Relaxed structures from a DFT study of these cases:
- bis(ethylcyclopentadienyl)ruthenium adsorbed on a full inhibitor layer of isopropanol (bound by iPrOH → C3H7O* + ½ H2; 5.0 per nm²) on bare TiN(100)
- the reaction [C3H7O]* + Ru(EtCp)2 → EtCp* + [C3H7O]Ru(EtCp) (Ru(EtCp)2 = bis(ethylcyclopentadienyl)ruthenium) at a full inhibitor layer of isopropanol (bound by iPrOH → C3H7O* + ½ H2; 5.0 per nm²) on bare TiN(100)
- bis(ethylcyclopentadienyl)ruthenium adsorbed on a full inhibitor layer of isopropanol (bound by iPrOH → C3H7O* + ½ H2; 5.0 per nm²), less one molecule per cell, on bare TiN(100)
- the reaction Ru(EtCp)2 → C14H17Ru* + H* (by C-H scission, on the surface's metal atoms; Ru(EtCp)2 = bis(ethylcyclopentadienyl)ruthenium) at a full inhibitor layer of isopropanol (bound by iPrOH → C3H7O* + ½ H2; 5.0 per nm²), less one molecule per cell, on bare TiN(100)
- the reaction [C3H7O]* + Ru(EtCp)2 → EtCp* + [C3H7O]Ru(EtCp) (Ru(EtCp)2 = bis(ethylcyclopentadienyl)ruthenium) at a full inhibitor layer of isopropanol (bound by iPrOH → C3H7O* + ½ H2; 5.0 per nm²), less one molecule per cell, on bare TiN(100)

They can include metastable forms and reference structures, such as a clean host or a free molecule. Learned potentials proposed many of the starting structures, and made any amorphous part.

A slab (C38H74N80O8RuTi80), relaxed in r2SCAN+rVV10 with the first 80 atoms held:
281
Lattice="13.3585 0 0 0 13.3585 0 0 0 32.5" pbc="T T F"
N 0 0 6
N 6.679 0 6
Ti 4.676 0.668 6
Ti 11.355 0.668 6
N 2.672 1.336 6
N 9.351 1.336 6
Ti 0.668 2.004 6
Ti 7.347 2.004 6
N 5.343 2.672 6
N 12.023 2.672 6
Ti 3.34 3.34 6
Ti 10.019 3.34 6
N 1.336 4.008 6
N 8.015 4.008 6
Ti 6.011 4.676 6
Ti 12.691 4.676 6
N 4.008 5.343 6
N 10.687 5.343 6
Ti 2.004 6.011 6
Ti 8.683 6.011 6
N 0 6.679 6
N 6.679 6.679 6
Ti 4.676 7.347 6
Ti 11.355 7.347 6
N 2.672 8.015 6
N 9.351 8.015 6
Ti 0.668 8.683 6
Ti 7.347 8.683 6
N 5.343 9.351 6
N 12.023 9.351 6
Ti 3.34 10.019 6
Ti 10.019 10.019 6
N 1.336 10.687 6
N 8.015 10.687 6
Ti 6.011 11.355 6
Ti 12.691 11.355 6
N 4.008 12.023 6
N 10.687 12.023 6
Ti 2.004 12.691 6
Ti 8.683 12.691 6
Ti 0 0 8.112
Ti 6.679 0 8.112
N 4.676 0.668 8.112
N 11.355 0.668 8.112
Ti 2.672 1.336 8.112
Ti 9.351 1.336 8.112
N 0.668 2.004 8.112
N 7.347 2.004 8.112
Ti 5.343 2.672 8.112
Ti 12.023 2.672 8.112
N 3.34 3.34 8.112
N 10.019 3.34 8.112
Ti 1.336 4.008 8.112
Ti 8.015 4.008 8.112
N 6.011 4.676 8.112
N 12.691 4.676 8.112
Ti 4.008 5.343 8.112
Ti 10.687 5.343 8.112
N 2.004 6.011 8.112
N 8.683 6.011 8.112
Ti 0 6.679 8.112
Ti 6.679 6.679 8.112
N 4.676 7.347 8.112
N 11.355 7.347 8.112
Ti 2.672 8.015 8.112
Ti 9.351 8.015 8.112
N 0.668 8.683 8.112
N 7.347 8.683 8.112
Ti 5.343 9.351 8.112
Ti 12.023 9.351 8.112
N 3.34 10.019 8.112
N 10.019 10.019 8.112
Ti 1.336 10.687 8.112
Ti 8.015 10.687 8.112
N 6.011 11.355 8.112
N 12.691 11.355 8.112
Ti 4.008 12.023 8.112
Ti 10.687 12.023 8.112
N 2.004 12.691 8.112
N 8.683 12.691 8.112
N 6.678 -0.001 10.227
N 13.353 0.002 10.24
Ti 4.688 0.716 10.207
Ti 11.331 0.676 10.219
N 2.672 1.336 10.227
Ti 0.686 2.045 10.212
Ti 7.357 2.013 10.229
N 12.024 2.674 10.232
Ti 3.335 3.343 10.238
Ti 10.017 3.345 10.234
N 8.015 4.015 10.24
Ti 6.004 4.676 10.242
Ti 12.689 4.679 10.228
N 4.011 5.351 10.242
Ti 2.012 6.001 10.241
Ti 8.685 6.015 10.237
N 0.004 6.679 10.239
Ti 11.353 7.342 10.23
Ti 4.69 7.366 10.242
N 9.342 8.016 10.236
Ti 0.661 8.686 10.233
Ti 7.312 8.658 10.226
Ti 3.353 9.97 10.209
Ti 10.04 10.004 10.228
N 1.342 10.683 10.238
N 8.021 10.685 10.235
Ti 6 11.328 10.209
Ti 12.676 11.324 10.212
N 4.006 12.023 10.237
N 10.685 12.021 10.228
Ti 2.003 12.686 10.232
Ti 8.695 12.725 10.213
N 9.349 1.346 10.265
N 5.347 2.681 10.267
N 1.338 4.016 10.265
N 10.686 5.344 10.268
N 6.678 6.672 10.272
N 2.669 8.005 10.273
N 5.344 9.35 10.273
N 12.024 9.343 10.266
Ti 6.689 0.015 12.198
Ti 2.668 1.335 12.218
Ti 12.023 2.671 12.213
Ti 8.015 4.007 12.229
Ti 4.007 5.322 12.245
Ti 0.004 6.677 12.226
Ti 9.36 8.012 12.229
Ti 1.326 10.692 12.225
Ti 7.997 10.704 12.213
Ti 4.001 12.027 12.21
Ti 10.687 12.021 12.211
Ti 0.017 13.352 12.211
N 4.673 0.653 12.315
N 11.367 0.665 12.326
N 0.66 1.994 12.324
N 7.353 2.003 12.337
N 3.34 3.334 12.34
N 10.023 3.337 12.341
N 6.011 4.66 12.323
N 12.703 4.67 12.326
N 1.996 5.997 12.325
N 8.675 6.014 12.338
N 4.678 7.35 12.316
N 11.353 7.339 12.324
N 0.653 8.689 12.329
N 7.36 8.689 12.331
N 3.334 10.038 12.312
N 10.008 10.029 12.335
N 6.016 11.392 12.299
N 12.693 11.37 12.346
N 8.68 12.685 12.341
N 2.003 12.69 12.393
Ti 9.365 1.322 12.589
Ti 5.34 2.647 12.586
Ti 1.327 3.995 12.633
Ti 10.694 5.347 12.591
Ti 6.674 6.68 12.621
Ti 2.682 8.024 12.565
Ti 5.352 9.383 12.553
Ti 12.012 9.359 12.576
O 9.429 1.183 14.436
O 5.359 2.509 14.41
O 10.725 5.294 14.398
H 3.744 5.849 14.447
O 6.517 6.614 14.434
O 2.642 8.025 14.353
O 11.872 9.377 14.409
O 5.464 9.585 14.373
O 1.391 3.881 14.45
H 9.159 8.495 14.515
H 8.128 10.482 14.454
H 11.937 0.349 14.711
H 1.937 1.13 14.654
H 4.977 13.231 14.841
H 6.94 11.755 14.901
H 9.711 12.561 14.856
H 8.672 3.602 14.985
H 4.956 4.593 14.959
H 6.938 1.428 15.099
H 0.941 9.985 15.144
H 11.083 3.461 15.224
C 4.481 5.542 15.205
H 0.025 7.711 15.151
H 10.344 10.496 15.16
C 7.393 10.811 15.203
C 9.871 0.193 15.328
H 3.086 3.183 15.342
H 10.396 7.446 15.256
C 9.874 8.4 15.345
H 0.449 1.661 15.446
C 5.935 1.736 15.436
H 1.097 6.306 15.421
C 5.512 6.637 15.432
H 5.003 7.603 15.357
C 10.873 9.552 15.38
C 6.343 9.735 15.45
C 1.539 1.705 15.499
C 1.999 3.156 15.5
C 10.609 4.422 15.493
C 11.353 0.355 15.632
C 2.074 8.216 15.612
H 6.876 8.786 15.586
H 2.659 10.283 15.556
C 5.089 0.503 15.727
C 9.139 4.184 15.786
C 0.852 7.318 15.751
C 1.77 9.696 15.801
H 8.626 5.143 15.881
H 4.093 0.802 16.061
H 11.521 1.307 16.142
H 3.883 5.396 16.108
H 7.983 10.981 16.107
H 9.256 8.384 16.247
H 11.707 12.905 16.277
H 8.004 0.085 16.431
H 1.862 1.198 16.411
H 12.36 5.283 16.398
H 2.829 7.909 16.357
H 6.665 3.476 16.469
H 5.549 13.268 16.521
C 9.066 0.242 16.619
H 5.023 11.005 16.577
C 6.077 2.587 16.687
H 9.014 3.614 16.71
C 11.342 5.021 16.684
C 5.543 10.052 16.705
C 1.661 3.802 16.835
C 6.149 6.497 16.809
H 0.516 7.266 16.791
C 11.507 9.67 16.759
H 1.477 9.916 16.832
H 12.298 10.421 16.76
H 1.951 4.852 16.853
H 6.563 5.498 16.949
H 6.954 7.221 16.945
H 4.795 9.278 16.887
H 5.091 2.898 17.043
H 0.587 3.745 17.02
H 10.832 5.924 17.027
H 9.193 1.22 17.091
H 11.942 8.713 17.055
H 0.55 12.22 17.157
H 9.413 12.832 17.315
H 6.575 2.027 17.482
H 11.379 4.31 17.513
H 10.756 9.952 17.502
H 2.177 3.282 17.647
H 5.398 6.666 17.586
H 6.192 10.122 17.58
H 3.17 11.805 17.652
H 12.685 1.955 17.922
C 1.078 12.511 18.054
C 2.47 12.297 18.312
H 3.038 8.461 18.505
H 0.374 8.792 18.547
H 11.803 13.057 18.677
C 12.316 1.784 18.934
H 11.275 2.11 18.98
C 0.502 13.185 19.181
C 12.451 0.308 19.313
C 0.609 9.213 19.513
H 12.902 2.414 19.607
C 3.114 8.494 19.597
H 5.278 8.607 19.571
C 2.764 12.842 19.601
H 4.465 10.178 19.664
Ru 1.286 11.257 19.811
H 3.103 7.449 19.933
C 4.431 9.141 20.004
C 1.555 0.03 20.133
C 1.899 9.181 20.136
H 3.726 12.83 20.092
H 12.01 10.08 20.178
H 12.11 0.159 20.342
C 13.054 9.891 20.378
H 1.442 0.503 21.099
H 4.556 9.138 21.089
C 1.771 9.851 21.398
C 0.416 10.286 21.547
H 2.564 10.013 22.112
H 0.014 10.828 22.39

A slab (C38H74N80O8RuTi80), relaxed in r2SCAN+rVV10 with the first 80 atoms held:
281
Lattice="13.3585 0 0 0 13.3585 0 0 0 32.5" pbc="T T F"
N 0 0 6
N 6.679 0 6
Ti 4.676 0.668 6
Ti 11.355 0.668 6
N 2.672 1.336 6
N 9.351 1.336 6
Ti 0.668 2.004 6
Ti 7.347 2.004 6
N 5.343 2.672 6
N 12.023 2.672 6
Ti 3.34 3.34 6
Ti 10.019 3.34 6
N 1.336 4.008 6
N 8.015 4.008 6
Ti 6.011 4.676 6
Ti 12.691 4.676 6
N 4.008 5.343 6
N 10.687 5.343 6
Ti 2.004 6.011 6
Ti 8.683 6.011 6
N 0 6.679 6
N 6.679 6.679 6
Ti 4.676 7.347 6
Ti 11.355 7.347 6
N 2.672 8.015 6
N 9.351 8.015 6
Ti 0.668 8.683 6
Ti 7.347 8.683 6
N 5.343 9.351 6
N 12.023 9.351 6
Ti 3.34 10.019 6
Ti 10.019 10.019 6
N 1.336 10.687 6
N 8.015 10.687 6
Ti 6.011 11.355 6
Ti 12.691 11.355 6
N 4.008 12.023 6
N 10.687 12.023 6
Ti 2.004 12.691 6
Ti 8.683 12.691 6
Ti 0 0 8.112
Ti 6.679 0 8.112
N 4.676 0.668 8.112
N 11.355 0.668 8.112
Ti 2.672 1.336 8.112
Ti 9.351 1.336 8.112
N 0.668 2.004 8.112
N 7.347 2.004 8.112
Ti 5.343 2.672 8.112
Ti 12.023 2.672 8.112
N 3.34 3.34 8.112
N 10.019 3.34 8.112
Ti 1.336 4.008 8.112
Ti 8.015 4.008 8.112
N 6.011 4.676 8.112
N 12.691 4.676 8.112
Ti 4.008 5.343 8.112
Ti 10.687 5.343 8.112
N 2.004 6.011 8.112
N 8.683 6.011 8.112
Ti 0 6.679 8.112
Ti 6.679 6.679 8.112
N 4.676 7.347 8.112
N 11.355 7.347 8.112
Ti 2.672 8.015 8.112
Ti 9.351 8.015 8.112
N 0.668 8.683 8.112
N 7.347 8.683 8.112
Ti 5.343 9.351 8.112
Ti 12.023 9.351 8.112
N 3.34 10.019 8.112
N 10.019 10.019 8.112
Ti 1.336 10.687 8.112
Ti 8.015 10.687 8.112
N 6.011 11.355 8.112
N 12.691 11.355 8.112
Ti 4.008 12.023 8.112
Ti 10.687 12.023 8.112
N 2.004 12.691 8.112
N 8.683 12.691 8.112
N 13.353 0.001 10.229
Ti 4.682 0.712 10.212
Ti 11.358 0.664 10.224
N 2.668 1.327 10.233
Ti 0.68 2.014 10.222
Ti 7.354 2.015 10.231
N 12.024 2.673 10.232
Ti 3.335 3.343 10.232
Ti 10.014 3.34 10.234
N 8.017 4.014 10.232
Ti 6.012 4.672 10.239
Ti 12.693 4.68 10.229
N 4.011 5.353 10.238
Ti 2.005 6.017 10.242
Ti 8.686 6.013 10.235
N 0.006 6.688 10.234
Ti 11.364 7.337 10.23
Ti 4.687 7.373 10.247
N 9.347 8.017 10.234
Ti 0.671 8.713 10.247
Ti 7.312 8.661 10.223
Ti 3.321 9.981 10.229
Ti 10.041 10.009 10.224
N 1.345 10.685 10.246
N 8.021 10.686 10.232
Ti 6.001 11.318 10.213
Ti 12.716 11.342 10.222
N 3.999 12.023 10.246
N 10.691 12.021 10.235
Ti 1.966 12.666 10.228
Ti 8.69 12.731 10.213
N 6.674 13.357 10.225
N 9.353 1.344 10.259
N 5.346 2.679 10.264
N 1.338 4.012 10.262
N 10.687 5.344 10.263
N 6.676 6.674 10.27
N 2.669 8.008 10.28
N 12.026 9.349 10.266
N 5.334 9.351 10.274
Ti 6.689 0.014 12.199
Ti 2.664 1.344 12.234
Ti 12.023 2.671 12.214
Ti 8.019 4.008 12.235
Ti 4.022 5.316 12.231
Ti 13.349 6.676 12.241
Ti 9.364 8.012 12.221
Ti 7.995 10.701 12.216
Ti 4.012 12.031 12.217
Ti 10.676 12.029 12.216
N 4.67 0.651 12.312
N 11.347 0.669 12.32
N 0.662 2.003 12.305
N 7.356 1.999 12.329
N 3.353 3.335 12.325
N 10.027 3.336 12.327
N 6.014 4.662 12.323
N 12.696 4.669 12.318
N 2.003 5.99 12.302
N 8.678 6.018 12.324
N 4.677 7.347 12.329
N 11.349 7.339 12.321
N 0.657 8.69 12.329
N 7.364 8.689 12.317
N 3.34 10.018 12.346
N 10.004 10.032 12.324
N 6.012 11.389 12.302
N 12.682 11.363 12.307
N 2.01 12.7 12.348
N 8.679 12.687 12.341
Ti 13.353 13.353 12.403
Ti 1.36 10.696 12.526
Ti 9.365 1.319 12.606
Ti 5.344 2.642 12.586
Ti 1.334 4.002 12.593
Ti 10.693 5.35 12.583
Ti 6.687 6.687 12.602
Ti 2.665 7.985 12.625
Ti 5.342 9.376 12.569
Ti 12.007 9.374 12.565
H 13.283 0.028 14.143
O 9.42 1.22 14.438
O 5.394 2.479 14.4
O 1.39 3.923 14.394
O 10.664 5.284 14.396
H 0.1 6.096 14.381
O 6.602 6.641 14.42
O 2.497 7.742 14.41
O 11.85 9.407 14.368
O 5.511 9.554 14.378
H 8.255 10.336 14.367
H 8.473 3.515 14.487
H 3.967 5.687 14.493
H 3.035 1.786 14.606
H 9.264 8.426 14.608
C 1.368 10.789 14.663
H 5.437 13.156 14.669
H 1.299 1.287 14.792
H 13.27 7.864 14.805
H 0.376 11.227 14.822
H 7.081 11.642 14.787
H 5.225 4.529 15.038
H 1.325 9.751 15.002
H 10.142 12.741 14.982
C 0.321 6.9 15.102
C 7.526 10.702 15.106
H 2.53 12.569 15.064
H 7.088 1.648 15.155
H 10.745 3.425 15.213
H 8.229 5.135 15.233
H 11.962 1.081 15.256
C 2.144 1.807 15.251
C 8.742 4.177 15.322
C 4.7 5.449 15.278
H 10.4 10.487 15.292
C 9.927 0.37 15.439
C 6.03 1.755 15.434
C 10.243 4.385 15.395
H 2.203 5.962 15.353
C 1.812 6.981 15.388
H 10.513 7.432 15.382
H 5.079 7.54 15.418
C 9.975 8.378 15.447
C 10.952 9.543 15.438
C 6.466 9.652 15.401
C 5.653 6.609 15.469
H 6.979 8.688 15.467
H 3.363 11.061 15.482
C 2.394 11.571 15.493
C 5.41 0.374 15.6
C 1.785 3.246 15.564
H 4.369 0.44 15.916
C 11.21 0.918 16.03
H 2.679 3.755 15.953
H 13.135 6.578 15.993
H 8.131 10.891 15.995
H 2.406 1.266 16.164
H 13.102 2.955 16.168
H 8.391 3.654 16.213
H 4.11 5.292 16.184
H 7.963 13.165 16.16
H 9.362 8.383 16.353
H 5.948 13.167 16.362
C 8.903 0.183 16.547
H 11.007 1.846 16.568
C 0.67 3.345 16.593
H 6.356 3.529 16.623
H 0.335 13.274 16.619
H 11.614 0.195 16.742
C 5.927 2.537 16.731
C 11.723 9.635 16.747
C 5.773 9.95 16.72
H 12.492 10.405 16.681
H 5.319 10.944 16.711
C 10.643 4.907 16.768
H 11.703 5.153 16.789
C 6.354 6.511 16.82
C 2.081 7.573 16.76
H 0.509 4.386 16.88
H 7.126 7.275 16.921
H 3.154 7.705 16.912
H 1.594 8.544 16.863
H 4.98 9.222 16.904
C 1.866 11.691 16.899
H 8.72 1.142 17.039
H 4.88 2.653 17.014
H 6.825 5.538 16.952
H 10.068 5.802 17.019
H 12.208 8.683 16.974
C 0.756 12.517 17.261
H 9.282 12.839 17.294
H 6.447 2.02 17.54
H 0.911 2.764 17.485
H 10.451 4.151 17.532
H 1.699 6.908 17.54
H 6.486 9.902 17.546
H 5.628 6.65 17.625
H 11.048 9.883 17.57
H 2.872 10.06 18.046
C 2.097 10.809 18.001
H 3.154 2.196 18.06
H 5.07 0.332 18.442
C 0.265 12.107 18.539
Ru 2.275 12.843 18.802
C 3.192 1.473 18.86
C 1.101 11.043 19.001
C 4.207 0.489 19.068
H 12.776 12.523 19.064
H 4.889 10.713 19.258
H 6.245 11.829 19.398
C 2.24 1.357 19.915
H 0.999 10.515 19.937
H 1.355 1.961 20.042
C 5.542 11.218 19.97
C 3.891 13.115 20.257
H 6.121 10.465 20.508
C 2.669 0.299 20.771
C 4.72 12.066 20.928
H 4.061 11.425 21.519
H 5.389 12.559 21.646
H 2.164 13.318 21.663

A slab (C38H74N80O8RuTi80), relaxed in r2SCAN+rVV10 with the first 80 atoms held:
281
Lattice="13.3585 0 0 0 13.3585 0 0 0 32.5" pbc="T T F"
N 0 0 6
N 6.679 0 6
Ti 4.676 0.668 6
Ti 11.355 0.668 6
N 2.672 1.336 6
N 9.351 1.336 6
Ti 0.668 2.004 6
Ti 7.347 2.004 6
N 5.343 2.672 6
N 12.023 2.672 6
Ti 3.34 3.34 6
Ti 10.019 3.34 6
N 1.336 4.008 6
N 8.015 4.008 6
Ti 6.011 4.676 6
Ti 12.691 4.676 6
N 4.008 5.343 6
N 10.687 5.343 6
Ti 2.004 6.011 6
Ti 8.683 6.011 6
N 0 6.679 6
N 6.679 6.679 6
Ti 4.676 7.347 6
Ti 11.355 7.347 6
N 2.672 8.015 6
N 9.351 8.015 6
Ti 0.668 8.683 6
Ti 7.347 8.683 6
N 5.343 9.351 6
N 12.023 9.351 6
Ti 3.34 10.019 6
Ti 10.019 10.019 6
N 1.336 10.687 6
N 8.015 10.687 6
Ti 6.011 11.355 6
Ti 12.691 11.355 6
N 4.008 12.023 6
N 10.687 12.023 6
Ti 2.004 12.691 6
Ti 8.683 12.691 6
Ti 0 0 8.112
Ti 6.679 0 8.112
N 4.676 0.668 8.112
N 11.355 0.668 8.112
Ti 2.672 1.336 8.112
Ti 9.351 1.336 8.112
N 0.668 2.004 8.112
N 7.347 2.004 8.112
Ti 5.343 2.672 8.112
Ti 12.023 2.672 8.112
N 3.34 3.34 8.112
N 10.019 3.34 8.112
Ti 1.336 4.008 8.112
Ti 8.015 4.008 8.112
N 6.011 4.676 8.112
N 12.691 4.676 8.112
Ti 4.008 5.343 8.112
Ti 10.687 5.343 8.112
N 2.004 6.011 8.112
N 8.683 6.011 8.112
Ti 0 6.679 8.112
Ti 6.679 6.679 8.112
N 4.676 7.347 8.112
N 11.355 7.347 8.112
Ti 2.672 8.015 8.112
Ti 9.351 8.015 8.112
N 0.668 8.683 8.112
N 7.347 8.683 8.112
Ti 5.343 9.351 8.112
Ti 12.023 9.351 8.112
N 3.34 10.019 8.112
N 10.019 10.019 8.112
Ti 1.336 10.687 8.112
Ti 8.015 10.687 8.112
N 6.011 11.355 8.112
N 12.691 11.355 8.112
Ti 4.008 12.023 8.112
Ti 10.687 12.023 8.112
N 2.004 12.691 8.112
N 8.683 12.691 8.112
N 13.355 0.001 10.232
Ti 4.682 0.71 10.213
Ti 11.361 0.658 10.224
N 2.671 1.327 10.236
Ti 0.685 2.014 10.221
Ti 7.353 2.015 10.228
N 12.026 2.672 10.231
Ti 3.339 3.343 10.232
Ti 10.016 3.341 10.229
N 8.018 4.014 10.229
Ti 6.013 4.676 10.239
Ti 12.694 4.682 10.225
N 4.012 5.353 10.237
Ti 2.006 6.018 10.242
Ti 8.687 6.013 10.238
N 0.006 6.689 10.233
Ti 11.36 7.338 10.233
Ti 4.685 7.375 10.248
N 9.346 8.018 10.234
Ti 7.312 8.66 10.226
Ti 3.321 9.981 10.232
Ti 10.043 10.012 10.232
N 1.342 10.684 10.246
N 8.021 10.686 10.236
Ti 5.998 11.317 10.214
Ti 12.71 11.342 10.231
N 3.998 12.022 10.247
N 10.691 12.02 10.232
Ti 1.966 12.663 10.232
Ti 8.693 12.73 10.219
N 6.675 13.355 10.224
N 9.355 1.344 10.259
N 5.348 2.68 10.266
N 1.34 4.013 10.261
N 10.688 5.343 10.264
N 6.676 6.675 10.272
N 2.667 8.009 10.282
Ti 0.668 8.714 10.251
N 12.024 9.349 10.272
N 5.333 9.351 10.277
Ti 6.688 0.013 12.197
Ti 2.675 1.348 12.235
Ti 12.027 2.668 12.21
Ti 8.02 4.013 12.233
Ti 4.024 5.311 12.232
Ti 13.346 6.677 12.239
Ti 9.363 8.003 12.226
Ti 7.994 10.698 12.218
Ti 4.008 12.03 12.218
Ti 10.678 12.039 12.229
N 4.671 0.652 12.316
N 11.355 0.674 12.308
N 0.669 2.008 12.297
N 7.359 1.998 12.314
N 3.36 3.333 12.326
N 10.029 3.331 12.316
N 6.017 4.665 12.32
N 12.696 4.668 12.309
N 2.003 5.987 12.3
N 8.679 6.017 12.328
N 4.673 7.35 12.328
N 11.347 7.332 12.322
N 0.649 8.688 12.331
N 7.359 8.689 12.32
N 9.997 10.031 12.324
N 6.012 11.388 12.304
N 12.678 11.365 12.317
N 8.674 12.69 12.341
Ti 0.008 0.006 12.402
N 3.334 10.018 12.352
N 2.012 12.699 12.353
Ti 1.346 10.694 12.526
Ti 9.367 1.327 12.592
Ti 5.359 2.641 12.575
Ti 1.335 3.999 12.584
Ti 10.699 5.331 12.582
Ti 6.677 6.694 12.6
Ti 2.662 7.985 12.624
Ti 5.34 9.38 12.578
Ti 11.993 9.368 12.584
H 13.334 0.145 14.146
H 0.125 6.047 14.33
O 9.411 1.264 14.419
O 5.464 2.491 14.393
H 8.407 3.507 14.431
O 1.358 3.914 14.384
O 10.673 5.211 14.396
H 3.933 5.662 14.447
O 6.561 6.659 14.421
O 2.48 7.732 14.408
O 11.79 9.345 14.384
O 5.499 9.558 14.388
H 8.236 10.265 14.429
H 9.176 8.327 14.513
H 10.282 12.004 14.528
H 1.729 1.255 14.626
H 5.795 13.179 14.585
C 1.263 10.758 14.664
H 13.231 7.794 14.813
H 0.246 11.138 14.803
H 7.109 11.618 14.809
H 3.279 2.167 14.891
H 5.222 4.517 14.956
H 8.173 5.209 15.009
H 1.262 9.712 14.983
H 11.539 13.199 14.974
C 0.315 6.834 15.076
H 10.429 7.22 15.144
H 2.369 12.564 15.122
H 7.175 1.799 15.241
C 8.631 4.242 15.218
C 4.669 5.412 15.225
C 7.517 10.672 15.156
C 2.301 1.906 15.301
H 10.602 3.403 15.319
H 2.212 5.941 15.338
C 9.907 8.158 15.321
C 10.606 12.727 15.292
C 6.095 1.802 15.446
H 12.945 2.17 15.41
C 10.131 4.39 15.407
C 1.801 6.952 15.374
H 5.006 7.513 15.413
C 6.412 9.663 15.446
H 10.303 10.246 15.419
C 5.617 0.36 15.522
C 9.52 0.401 15.526
C 5.596 6.59 15.455
C 10.877 9.318 15.455
C 2.214 11.569 15.549
C 1.485 3.16 15.564
H 6.895 8.688 15.563
H 3.189 11.075 15.616
H 8.552 13.249 15.646
H 4.544 0.301 15.72
H 13.142 6.454 15.952
C 0.104 2.837 16.109
H 8.172 3.827 16.116
H 4.074 5.199 16.116
H 8.111 10.862 16.054
H 2.445 1.331 16.221
H 12.88 3.75 16.23
H 9.296 8.061 16.223
H 10.804 12.146 16.195
H 2.018 3.793 16.294
H 6.149 13.188 16.315
H 0.123 13.336 16.539
H 6.185 3.547 16.723
C 5.669 10.016 16.727
H 5.232 11.015 16.662
C 9.801 1.189 16.798
H 10.788 1.656 16.75
C 5.832 2.519 16.762
C 10.43 4.969 16.785
C 6.278 6.481 16.815
C 2.04 7.543 16.752
H 1.532 8.503 16.846
C 11.632 9.283 16.777
H 12.402 10.056 16.791
H 9.051 1.966 16.949
H 11.477 5.264 16.867
H 6.808 5.534 16.915
H 3.108 7.695 16.92
H 12.112 8.314 16.928
H 4.857 9.307 16.898
C 1.586 11.701 16.907
H 4.762 2.538 16.975
H 9.811 5.846 16.98
H 6.999 7.285 16.964
H 0.182 2.328 17.074
C 0.493 12.574 17.209
H 1.658 6.87 17.525
H 6.339 2.011 17.586
H 10.221 4.224 17.555
H 5.531 6.542 17.61
H 10.945 9.458 17.609
H 6.345 9.985 17.586
H 9.782 0.519 17.662
C 1.725 10.814 18.022
H 4.678 0.427 18.088
H 2.47 10.037 18.107
H 2.719 2.294 18.291
C 13.299 12.209 18.474
Ru 2.004 12.83 18.792
C 3.931 0.491 18.862
C 2.897 1.471 18.966
C 0.706 11.112 18.982
H 12.454 12.672 18.961
H 5.199 11.482 19.329
H 0.542 10.601 19.919
C 3.831 12.956 19.975
C 2.149 1.188 20.148
C 4.78 11.839 20.275
H 1.301 1.749 20.511
H 3.31 10.266 20.479
C 2.725 0.04 20.77
H 5.624 12.239 20.852
C 4.156 10.674 21.034
H 4.885 9.878 21.193
H 2.376 12.938 21.682
H 3.792 10.988 22.014
